Relaxed structures from a DFT study of randomly placed Al vacancies in CuAl2 (I4/mcm); 2.9 per 100 lattice sites, or 4% of the Al sites

They can include metastable forms, forms that only their symmetry keeps from distorting, and reference structures, such as a clean host or a free molecule. Many lattices were held, and may come from another functional. Learned potentials proposed many of the starting structures, and made any amorphous part.

A periodic cell (134 Al and 70 Cu atoms), relaxed in PBEsol with the lattice free:
204
Lattice="-11.9472 -5.9415 4.7257 -6.0473 12.0093 -4.7526 -2.9944 -9.0337 -11.9841" pbc="T T T"
Cu -9.031 2.962 -15.532
Al -8.109 -1.012 -14.368
Al -10.01 0.916 -14.356
Cu -8.927 -3.057 -13.182
Cu -12.041 0.004 -13.175
Cu -9.042 2.987 -13.151
Al -10.976 -4.012 -12.071
Al -10.023 -1.053 -12.104
Al -3.938 -6.989 -11.959
Al -14.038 -5.083 -12.01
Al -8.051 -5.09 -11.96
Al -5.032 -3.999 -11.958
Al -17.034 -3.915 -12.002
Al -12.897 -2.081 -12.001
Al -18.924 -2.014 -11.972
Al -14.086 0.906 -11.973
Al -11.093 2.05 -11.964
Al -6.935 -2.079 -11.94
Al -16.021 -1.024 -11.868
Al -8.129 0.921 -11.944
Cu -9.003 -9.009 -10.794
Cu -18.016 -5.974 -10.819
Cu -11.981 -6.009 -10.807
Cu -5.993 -6.029 -10.765
Cu -14.958 -3.037 -10.814
Cu -8.992 -3.022 -10.792
Cu -12.015 -0.016 -10.796
Cu -6.038 0.005 -10.773
Cu -9.036 3.037 -10.776
Al -12.914 -3.938 -9.65
Al -9.901 -11.073 -9.612
Al -6.941 -9.976 -9.614
Al -12.902 -9.925 -9.629
Al -5.042 -8.073 -9.583
Al -17.024 -8.017 -9.62
Al -8.077 -6.971 -9.593
Al -14.043 -6.923 -9.626
Al -9.948 -5.051 -9.575
Al -15.954 -5.017 -9.634
Al -6.917 -3.962 -9.59
Al -18.933 -3.906 -9.619
Al -11.014 -2.033 -9.594
Al -5.057 -2.049 -9.566
Al -14.071 -0.99 -9.616
Al -8.095 -0.933 -9.608
Al -15.995 0.94 -9.574
Al -9.984 0.972 -9.605
Al -12.978 2.027 -9.579
Al -6.978 2.071 -9.6
Al -11.08 3.967 -9.57
Al -8.062 5.089 -9.57
Al -10.961 -7.981 -9.493
Al -3.995 -5.011 -9.459
Cu -11.946 -11.975 -8.414
Cu -14.956 -8.963 -8.424
Cu -8.955 -9.045 -8.4
Cu -18.013 -5.964 -8.436
Cu -12.004 -5.951 -8.414
Cu -6.042 -6.037 -8.384
Cu -14.964 -3.023 -8.433
Cu -8.968 -2.996 -8.397
Cu -12.018 -0.002 -8.404
Cu -6.046 0.011 -8.385
Cu -18.082 0.098 -8.401
Cu -15.03 2.998 -8.389
Cu -9.02 3.026 -8.389
Cu -6.004 5.981 -8.364
Al -16.04 -0.997 -7.369
Al -17.039 -3.9 -7.261
Al -18.926 -1.991 -7.254
Al -8.013 7.038 -7.276
Al -14.009 -10.994 -7.228
Al -11.002 -9.915 -7.215
Al -6.963 -8.069 -7.196
Al -12.906 -7.98 -7.22
Al -15.951 -6.922 -7.24
Al -3.97 -6.927 -7.217
Al -8.029 -5.058 -7.196
Al -14.032 -5.026 -7.212
Al -11.012 -3.958 -7.206
Al -12.926 -2.052 -7.219
Al -6.897 -2.08 -7.193
Al -9.954 -0.943 -7.203
Al -3.979 -0.944 -7.197
Al -14.096 0.936 -7.184
Al -8.075 0.972 -7.183
Al -5.066 2.047 -7.161
Al -17.095 2.106 -7.19
Al -11.073 2.07 -7.202
Al -12.971 3.972 -7.192
Al -6.973 3.961 -7.189
Al -9.934 5.107 -7.175
Al -6.99 9.938 -7.152
Al -2.041 -4.954 -7.071
Cu -11.996 -11.943 -6.027
Cu -8.951 -9.056 -6.019
Cu -14.955 -8.948 -6.023
Cu -6.009 -6.009 -6.01
Cu -11.981 -5.941 -6.028
Cu -14.99 -2.953 -6.049
Cu -8.968 -2.984 -6.01
Cu -3.017 -2.929 -5.984
Cu -17.976 0.036 -6.029
Cu -12.007 0.016 -6.015
Cu -6.024 0.013 -5.995
Cu -15.025 3.036 -6.003
Cu -9.02 3.035 -5.996
Cu -12.003 6.018 -5.99
Cu -6.035 6.001 -5.965
Cu -9.027 9.017 -5.965
Al -14.021 -12.889 -4.855
Al -12.913 -9.865 -4.85
Al -10.952 -7.965 -4.927
Al -3.96 -4.96 -4.885
Al -8.043 -6.969 -4.824
Al -14.008 -6.888 -4.834
Al -15.942 -4.997 -4.849
Al -9.914 -5.041 -4.834
Al -12.935 -3.912 -4.828
Al -6.903 -3.939 -4.819
Al -17.005 -1.983 -4.835
Al -11.026 -2.017 -4.814
Al -5.045 -2.018 -4.79
Al -2.043 -0.957 -4.777
Al -14.053 -0.912 -4.836
Al -8.061 -0.91 -4.801
Al -3.945 0.933 -4.797
Al -15.964 0.99 -4.836
Al -9.97 0.985 -4.81
Al -12.978 2.066 -4.829
Al -6.981 2.082 -4.796
Al -5.059 3.941 -4.769
Al -17.092 3.96 -4.793
Al -11.072 3.953 -4.8
Al -14.048 5.079 -4.803
Al -9.929 6.966 -4.788
Al -8.022 5.032 -4.724
Al -7.07 7.947 -4.638
Cu -14.954 -8.908 -3.632
Cu -11.959 -5.963 -3.637
Cu -5.957 -5.99 -3.634
Cu -14.975 -2.963 -3.647
Cu -8.968 -2.983 -3.626
Cu -3.016 -2.958 -3.605
Cu -12.007 0.034 -3.617
Cu -6.007 0.038 -3.605
Cu -15.005 3.049 -3.614
Cu -9.024 3.018 -3.601
Cu -3.002 2.973 -3.566
Cu -11.971 6.016 -3.6
Cu -5.967 5.96 -3.57
Cu -9.056 9.033 -3.572
Al -12.908 -7.989 -2.437
Al -9.916 -6.935 -2.446
Al -14.003 -5.002 -2.428
Al -8.009 -5.028 -2.437
Al -11.009 -3.913 -2.44
Al -5.025 -3.936 -2.396
Al -12.929 -2.02 -2.439
Al -6.936 -2.019 -2.429
Al -15.927 -0.921 -2.427
Al -9.932 -0.92 -2.429
Al -3.961 -0.931 -2.403
Al -2.04 0.935 -2.371
Al -14.044 1.003 -2.414
Al -8.049 1.005 -2.414
Al -17.054 2.097 -2.433
Al -11.055 2.085 -2.413
Al -5.073 2.079 -2.393
Al -12.942 3.99 -2.407
Al -3.961 5.021 -2.386
Al -15.904 5.135 -2.396
Al -9.849 5.103 -2.414
Al -13.989 7.027 -2.386
Al -11.041 8.066 -2.388
Cu -11.94 -5.956 -1.24
Cu -14.967 -2.957 -1.241
Cu -8.969 -2.965 -1.226
Cu -11.981 0.028 -1.228
Cu -5.997 0.022 -1.209
Cu -8.999 3.016 -1.221
Cu -3.002 2.991 -1.175
Cu -14.999 3.068 -1.225
Cu -11.952 6.02 -1.211
Al -15.924 1.009 -0.065
Al -17.088 3.966 -0.051
Al -9.898 -5.012 -0.038
Al -12.913 -3.918 -0.046
Al -6.914 -3.944 -0.045
Al -11.016 -2.013 -0.024
Al -5.03 -2.02 -0.018
Al -14.03 -0.915 -0.036
Al -8.039 -0.91 -0.012
Al -2.047 -0.947 0
Al -9.944 0.986 -0.018
Al -3.947 0.952 0.018
Al -12.966 2.083 -0.024
Al -6.963 2.066 -0.03
Cu -11.932 -5.957 1.155
Cu -8.956 -2.967 1.172
Cu -11.988 0.042 1.165
Al -10.998 -3.897 2.367
Al -12.905 -1.996 2.358
Cu -11.932 -5.953 3.544

A periodic cell (134 Al and 70 Cu atoms), relaxed in PBEsol with the lattice free:
204
Lattice="-2.9263 -3.0256 -11.9179 -2.9572 -15.0527 2.3725 -14.972 3.0621 2.4598" pbc="T T T"
Cu -5.907 -6.013 -10.727
Cu -8.886 -3.039 -10.731
Cu -2.905 -3.003 -10.73
Al -5.004 -14.099 -9.519
Al -7.922 -13.006 -9.518
Al -9.85 -11.099 -9.501
Al -6.855 -9.979 -9.496
Al -10.977 -8.112 -9.51
Al -4.957 -8.057 -9.543
Al -7.955 -6.989 -9.52
Al -9.853 -5.086 -9.507
Al -3.866 -5.055 -9.525
Al -12.846 -3.973 -9.49
Al -6.862 -3.973 -9.543
Al -10.938 -2.064 -9.516
Al -4.973 -2.048 -9.537
Al -13.892 -0.908 -9.493
Cu -8.855 -15.071 -8.346
Cu -11.831 -12.09 -8.326
Cu -5.912 -12.023 -8.312
Cu -14.949 -8.966 -8.297
Cu -8.913 -9.03 -8.32
Cu -17.895 -5.959 -8.277
Cu -11.913 -6.039 -8.303
Cu -5.916 -6.02 -8.326
Cu -14.881 -2.953 -8.285
Cu -8.92 -3.03 -8.332
Cu -2.947 -2.983 -8.338
Al -13.805 -10.945 -7.304
Al -10.912 -16.05 -7.157
Al -5.005 -15.969 -7.173
Al -10.981 -9.986 -7.15
Al -12.806 -14.109 -7.116
Al -18.761 -14.033 -7.067
Al -9.831 -13.044 -7.112
Al -7.973 -11.116 -7.134
Al -16.969 -9.952 -7.08
Al -4.959 -9.956 -7.126
Al -12.868 -8.085 -7.129
Al -6.865 -8.071 -7.112
Al -18.844 -8.004 -7.061
Al -9.855 -6.978 -7.11
Al -15.86 -6.945 -7.089
Al -7.981 -5.055 -7.138
Al -13.96 -5.03 -7.108
Al -10.979 -3.983 -7.128
Al -5.001 -3.964 -7.15
Al -16.95 -3.91 -7.091
Al -6.913 -2.061 -7.113
Al -12.843 -2.039 -7.084
Al -9.875 -0.961 -7.113
Al -15.833 -0.88 -7.067
Al -6.92 -14.02 -7.021
Al -3.935 -7.032 -7.033
Cu -8.928 -15.091 -5.95
Cu -2.975 -2.997 -5.952
Cu -14.825 -15.06 -5.934
Cu -17.925 -11.956 -5.891
Cu -11.905 -12.033 -5.944
Cu -5.895 -11.986 -5.924
Cu -8.93 -9.065 -5.935
Cu -14.897 -9.045 -5.919
Cu -17.895 -5.955 -5.88
Cu -11.926 -6.037 -5.921
Cu -5.97 -6.004 -5.937
Cu -14.923 -2.965 -5.9
Cu -8.977 -3.019 -5.935
Cu -11.945 0.03 -5.922
Al -10.928 -14.089 -4.752
Al -16.861 -13.985 -4.842
Al -4.987 -14.034 -4.754
Al -13.957 -12.982 -4.76
Al -7.978 -6.988 -4.759
Al -3.942 -5.073 -4.752
Al -5.045 -2.067 -4.759
Al -6.885 -15.965 -4.743
Al -9.8 -11.156 -4.738
Al -15.854 -11.083 -4.717
Al -3.849 -11.07 -4.747
Al -12.863 -10.001 -4.716
Al -6.839 -9.966 -4.736
Al -18.844 -9.915 -4.688
Al -10.968 -8.083 -4.748
Al -16.921 -8.029 -4.713
Al -13.964 -6.986 -4.729
Al -9.893 -5.071 -4.724
Al -15.837 -5.038 -4.707
Al -12.89 -3.961 -4.719
Al -6.95 -3.976 -4.747
Al -16.999 -2.011 -4.706
Al -11.007 -2.031 -4.719
Al -8.025 -0.968 -4.749
Al -13.997 -0.909 -4.719
Al -15.89 1.015 -4.681
Cu -8.935 -15.066 -3.569
Cu -11.9 -12.038 -3.551
Cu -2.904 -9.054 -3.581
Cu -8.929 -9.048 -3.553
Cu -5.995 -5.99 -3.561
Cu -2.989 -2.981 -3.57
Cu -17.927 -11.997 -3.508
Cu -5.899 -12.004 -3.546
Cu -14.903 -9.035 -3.523
Cu -17.862 -6.003 -3.497
Cu -11.938 -6.017 -3.531
Cu -14.947 -2.968 -3.517
Cu -8.976 -3.003 -3.539
Cu -11.954 0.031 -3.526
Al -3.962 -7.034 -2.485
Al -4.997 -15.968 -2.375
Al -12.858 -14.072 -2.352
Al -6.934 -14.026 -2.406
Al -9.849 -13.016 -2.37
Al -7.995 -11.124 -2.374
Al -11.001 -9.959 -2.356
Al -4.979 -9.945 -2.4
Al -6.895 -8.064 -2.382
Al -9.908 -6.989 -2.356
Al -2.056 -5.057 -2.39
Al -5.031 -3.948 -2.375
Al -6.928 -2.048 -2.356
Al -0.91 -2.034 -2.378
Al -3.859 -0.802 -2.391
Al -15.891 -12.987 -2.326
Al -3.943 -13.046 -2.253
Al -13.976 -11.094 -2.341
Al -16.956 -9.963 -2.313
Al -12.895 -8.043 -2.311
Al -15.845 -6.969 -2.312
Al -8.025 -5.053 -2.337
Al -13.987 -5.021 -2.33
Al -11.015 -3.957 -2.338
Al -17.006 -3.94 -2.324
Al -12.899 -2.019 -2.318
Al -15.915 -0.909 -2.314
Al -9.898 -0.938 -2.34
Al -13.997 0.993 -2.311
Cu -8.926 -15.068 -1.197
Cu -11.897 -12.021 -1.161
Cu -5.958 -12 -1.184
Cu -8.953 -9.039 -1.168
Cu -2.957 -9.032 -1.196
Cu -5.964 -6.018 -1.183
Cu -2.981 -2.959 -1.199
Cu -5.971 0 -1.201
Cu -17.921 -11.981 -1.113
Cu -14.913 -9.027 -1.121
Cu -11.952 -6.003 -1.134
Cu -14.963 -2.962 -1.134
Cu -8.976 -3.018 -1.148
Cu -11.935 0.042 -1.138
Al -10.94 -14.08 0.004
Al -13.936 -12.971 0.038
Al -9.804 -11.144 0.021
Al -3.93 -11.086 -0.008
Al -12.86 -9.963 0.037
Al -6.9 -10.006 -0.01
Al -5.001 -8.059 0.012
Al -8.023 -6.991 0.027
Al -2.035 -6.969 -0.018
Al -3.928 -5.045 0.003
Al -6.916 -3.958 0.023
Al -0.931 -3.936 -0.02
Al -5.038 -2.054 -0.013
Al -11.007 -2.022 0.05
Al -8.012 -0.968 0.021
Al -2.019 -0.908 -0.013
Al -9.877 0.983 0.043
Al -15.841 -11.064 0.079
Al -16.968 -8.048 0.071
Al -10.942 -8.004 0.147
Al -13.996 -6.955 0.061
Al -9.917 -5.077 0.061
Al -15.876 -5.019 0.083
Al -12.92 -3.926 0.054
Al -13.996 -0.907 0.051
Cu -11.9 -12.001 1.228
Cu -5.952 -11.989 1.186
Cu -8.92 -9.062 1.215
Cu -2.978 -9.011 1.203
Cu -11.991 -5.971 1.247
Cu -5.977 -6.023 1.208
Cu -8.972 -3.016 1.236
Cu -11.939 0.053 1.247
Cu -17.871 -12.029 1.267
Cu -14.917 -9.001 1.273
Cu -14.969 -2.933 1.252
Al -6.911 -14.041 2.29
Al -3.956 -13.054 2.269
Al -9.856 -13.019 2.383
Al -15.799 -12.923 2.435
Al -7.977 -11.1 2.402
Al -16.989 -9.961 2.439
Al -10.98 -9.929 2.435
Al -14.035 -4.994 2.437
Al -11.044 -3.946 2.42
Al -12.908 -1.99 2.445
Al -12.887 -8.023 2.47
Al -15.912 -6.93 2.457
Al -13.979 1.025 2.456
Al -13.872 -10.946 2.57
Cu -17.854 -12.008 3.642
Cu -11.865 -12.034 3.604
Cu -14.987 -8.942 3.651

A periodic cell (134 Al and 70 Cu atoms), relaxed in PBEsol with the lattice free:
204
Lattice="12.0293 -5.9977 -0.0007 -3.0074 -8.9948 11.9918 -2.9856 -8.9543 -11.9558" pbc="T T T"
Cu -2.948 -8.905 -10.767
Al 7.037 -14.015 -9.577
Al 3.987 -12.928 -9.588
Al 2.059 -11.038 -9.59
Al -0.966 -9.898 -9.567
Cu 3.07 -14.977 -8.373
Cu 0.02 -11.981 -8.391
Cu 6.039 -11.978 -8.391
Cu 3.012 -8.993 -8.39
Cu -2.958 -8.943 -8.371
Al 7.049 -15.935 -7.226
Al -0.909 -14.021 -7.169
Al 5.11 -14.01 -7.176
Al 2.079 -12.941 -7.169
Al 8.095 -12.911 -7.183
Al -2.032 -11.002 -7.181
Al 3.98 -11.03 -7.197
Al 0.972 -9.927 -7.192
Al 6.988 -9.921 -7.188
Al -0.926 -8.009 -7.167
Cu 6.102 -17.93 -5.968
Cu 3.081 -14.972 -5.977
Cu 0.03 -11.965 -5.993
Cu 6.036 -11.953 -5.988
Cu -2.975 -8.954 -5.976
Cu 3.017 -8.978 -5.986
Cu -0.002 -5.973 -5.974
Al 6.995 -19.996 -4.761
Al 2.123 -17.012 -4.762
Al -0.911 -15.903 -4.772
Al 5.129 -15.899 -4.755
Al 1.011 -14.006 -4.777
Al 7.026 -13.984 -4.793
Al -2.008 -12.894 -4.801
Al 4.002 -12.916 -4.785
Al 2.079 -11.014 -4.786
Al 8.069 -11.026 -4.786
Al -0.938 -9.92 -4.781
Al 5.066 -9.922 -4.782
Al 0.963 -8.016 -4.78
Al 6.965 -8.009 -4.78
Al -2.046 -6.92 -4.766
Al 3.954 -6.92 -4.781
Al -0.969 -3.931 -4.767
Al 8.097 -16.983 -4.742
Cu 6.046 -17.962 -3.571
Cu 3.064 -14.956 -3.58
Cu -2.943 -14.896 -3.573
Cu 0.041 -11.954 -3.59
Cu 6.035 -11.976 -3.58
Cu -2.984 -8.951 -3.561
Cu 3.018 -8.958 -3.583
Cu 8.994 -8.989 -3.581
Cu -0.013 -5.984 -3.566
Al 5.11 -20.032 -2.353
Al 2.068 -18.877 -2.369
Al -2.056 -16.975 -2.382
Al 3.997 -17.015 -2.393
Al 1.004 -15.904 -2.378
Al -0.907 -13.993 -2.388
Al 5.103 -14.021 -2.375
Al -3.934 -12.908 -2.37
Al 2.081 -12.924 -2.38
Al -2.007 -11.009 -2.388
Al 3.97 -11.007 -2.401
Al 9.959 -11.043 -2.38
Al 0.988 -9.924 -2.384
Al 6.955 -9.941 -2.391
Al -0.933 -8.036 -2.374
Al 5.064 -8.014 -2.391
Al 11.018 -8.017 -2.4
Al 2.057 -6.906 -2.378
Al 8.058 -6.945 -2.389
Al 0.905 -3.926 -2.367
Al 7.017 -15.906 -2.348
Al 8.021 -12.975 -2.274
Al 3.996 -4.959 -2.256
Cu 3 -20.931 -1.174
Cu 0 -17.955 -1.186
Cu 6.031 -17.948 -1.177
Cu 3.052 -14.98 -1.179
Cu -2.943 -14.913 -1.188
Cu 0.043 -11.966 -1.183
Cu 5.976 -11.971 -1.181
Cu -2.955 -8.998 -1.164
Cu 3.02 -8.955 -1.183
Cu 9.003 -9.011 -1.174
Cu -0.011 -5.984 -1.164
Cu 6.047 -5.999 -1.18
Cu 2.94 -2.93 -1.19
Al -3.993 -16.931 -0.09
Al 5.088 -21.882 0.004
Al 0.882 -20.073 0.009
Al 7.013 -20.001 -0.007
Al 3.968 -18.893 0.031
Al 2.055 -17.006 0.02
Al 8.091 -16.993 0.023
Al -0.937 -15.91 0.022
Al 5.132 -15.861 0.032
Al 0.998 -14.022 0.011
Al -2.016 -12.9 0.019
Al 3.981 -12.932 0.02
Al 8.004 -11.072 -0.001
Al 2.072 -11.012 0.011
Al -0.92 -9.941 0.03
Al 5.044 -9.948 0.02
Al 6.975 -8.073 0.003
Al 0.979 -8.019 0.025
Al -2.057 -6.966 0.047
Al 4.011 -6.914 0.015
Al 8.094 -5.084 -0.013
Al 2.057 -5.012 0.005
Al -0.99 -3.963 0.042
Al 0.891 -2.031 0.024
Al -2.068 -18.903 0.051
Al 10.032 -7.038 0.149
Cu 3.024 -20.961 1.206
Cu 0.014 -17.979 1.205
Cu 6.034 -17.963 1.211
Cu -2.977 -14.956 1.206
Cu 3.029 -14.983 1.218
Cu 0.036 -11.993 1.223
Cu 5.983 -11.982 1.222
Cu 8.98 -9.078 1.222
Cu -2.957 -9.005 1.23
Cu 3.028 -8.96 1.217
Cu 0.007 -5.995 1.231
Cu 6.078 -6.036 1.2
Cu 2.952 -2.978 1.19
Al 8.023 -12.98 2.344
Al 4.041 -5.007 2.289
Al 5.087 -20.015 2.403
Al 2.064 -18.925 2.409
Al -2.039 -17.018 2.394
Al 3.971 -17.03 2.415
Al -5.004 -15.909 2.435
Al 0.971 -15.937 2.417
Al 7.005 -15.911 2.402
Al -0.933 -14.015 2.425
Al 5.067 -14.04 2.409
Al -3.949 -12.92 2.412
Al 2.064 -12.937 2.432
Al 9.958 -11.067 2.433
Al -2.014 -11.035 2.433
Al 3.962 -11.036 2.422
Al 1.013 -9.966 2.414
Al -0.908 -8.072 2.43
Al 5.105 -8.064 2.4
Al 8.118 -7.006 2.392
Al 2.086 -6.922 2.426
Al 0.865 -3.886 2.418
Al 7.007 -10.02 2.503
Cu 6.033 -17.957 3.606
Cu -2.976 -14.963 3.614
Cu 3.014 -14.986 3.618
Cu 0.022 -11.975 3.636
Cu 5.992 -12.032 3.614
Cu -2.985 -8.971 3.618
Cu 3.049 -8.991 3.618
Cu 9.064 -9.029 3.602
Cu 0.022 -6.011 3.615
Al 6.991 -20.002 4.805
Al 2.049 -17.025 4.812
Al 8.066 -17.003 4.816
Al -0.961 -15.943 4.812
Al 5.064 -15.915 4.811
Al 0.943 -14.036 4.801
Al 6.983 -14 4.821
Al -2.051 -12.926 4.815
Al 3.926 -12.925 4.804
Al 5.094 -9.975 4.802
Al -0.941 -9.931 4.846
Al 0.977 -8.068 4.814
Al 7.041 -8.072 4.798
Al -2.112 -6.865 4.767
Al 4.018 -6.949 4.795
Al -0.953 -3.949 4.797
Al 1.998 -10.969 4.927
Cu 6.015 -17.966 6.008
Cu 2.984 -14.969 6.016
Cu 9.036 -14.95 6.017
Cu -0.043 -11.999 6.034
Cu 5.973 -12.017 6.005
Cu 3.059 -8.958 6.007
Cu 0.001 -6.019 6.001
Al 7.048 -10.004 7.066
Al 6.944 -15.925 7.192
Al -0.981 -14.026 7.235
Al 5.016 -14.016 7.219
Al 1.972 -12.924 7.224
Al 8.054 -12.905 7.214
Al -2.063 -11.023 7.207
Al 3.915 -11.019 7.214
Al -1.085 -7.911 7.372
Cu 8.95 -14.989 8.409
Cu 2.975 -14.949 8.422
Cu -0.07 -11.988 8.429
Cu 5.986 -11.964 8.391
Cu 3.012 -8.962 8.386
Al 1.966 -10.985 9.521
Al 6.952 -14.026 9.601
Al 3.912 -12.913 9.619
Al -1.024 -9.897 9.597
Cu 8.949 -15.002 10.802
